Computed properties of CaSnCl4 (C2/m)

This crystal was derived from CaSnBr4 (C2/m; itself a constructed crystal) by replacing Br by Cl.

We optimised the atoms and lattice with plane-wave rev-vdW-DF2 in VASP, keeping the symmetry. We then ran the hybrid HSE06 (VASP) and TASK (GPAW) on the result. For comparison we relaxed it with r2SCAN+rVV10 (VASP).

Computing times, on virtual CPUs of a shared Intel Xeon server
Method | k-points | One run
rev-vdW-DF2 (VASP) | 6×4×6 | not given
r2SCAN+rVV10 (VASP) | 6×4×6 | not given
TASK (GPAW) | 6×4×6 | 6.3 min on 2 CPUs
DD-RSH-CAM (VASP) | 3×2×3 | not given
HSE06 (VASP) | 4×2×4 | not given
One run is the wall time to compute the 6-atom cell from scratch, at fixed geometry with those k-points, plus any analysis of its bands, orbitals and charges, which differs between methods. One run of DD-RSH-CAM (VASP) leaves out the run for its permittivity. Semilocal runs correct the energies, forces and stresses of HSE06 (VASP) for a coarse k-mesh, and a single run's time leaves them out.

TASK is a meta-GGA for band gaps, whose exchange depends strongly on the kinetic energy density, with LDA correlation. The HSE06 k-mesh is coarse, which can put its gap about 0.05 eV off.

data_CaSnCl4
_symmetry_space_group_name_H-M 'C2/m'
_symmetry_Int_Tables_number 12
_cell_length_a 13.468
_cell_length_b 4.137
_cell_length_c 7.267
_cell_angle_alpha 90
_cell_angle_beta 122.08
_cell_angle_gamma 90
loop_
_atom_site_label
_atom_site_fract_x
_atom_site_fract_y
_atom_site_fract_z
Ca1 0 0 0
Cl1 0.1282 0 0.8079
Cl2 0.6249 0 0.28
Sn1 0 0.5 0.5

Ca has 6 Cl at 2.74 to 2.76 Å; Sn has 6 Cl at 2.86 to 2.87 Å.

Band gap (eV): rev-vdW-DF2 gives 2.93, HSE06 gives 3.85, r2SCAN+rVV10 gives 3.20, TASK gives 4.25
Formation energy (eV/atom): rev-vdW-DF2 gives −1.858, r2SCAN+rVV10 gives −1.931
Volume per atom (Å³): rev-vdW-DF2 gives 28.59, r2SCAN+rVV10 gives 28.43
Bulk modulus (GPa): rev-vdW-DF2 gives 18, r2SCAN+rVV10 gives 19
Harmonic-mean electron mass (m_e): rev-vdW-DF2 gives 0.863, HSE06 gives 0.824, r2SCAN+rVV10 gives 0.862, TASK gives 1.044
Shear modulus (GPa): rev-vdW-DF2 gives 9, r2SCAN+rVV10 gives 9
Highest TO phonon at Γ (cm⁻¹): rev-vdW-DF2 gives 241, r2SCAN+rVV10 gives 250

In rev-vdW-DF2 the gap is indirect; the valence edge is mainly Cl p and Sn s; the conduction edge is mainly Sn p.

At 0 K, rev-vdW-DF2 finds no imaginary vibration at the zone centre.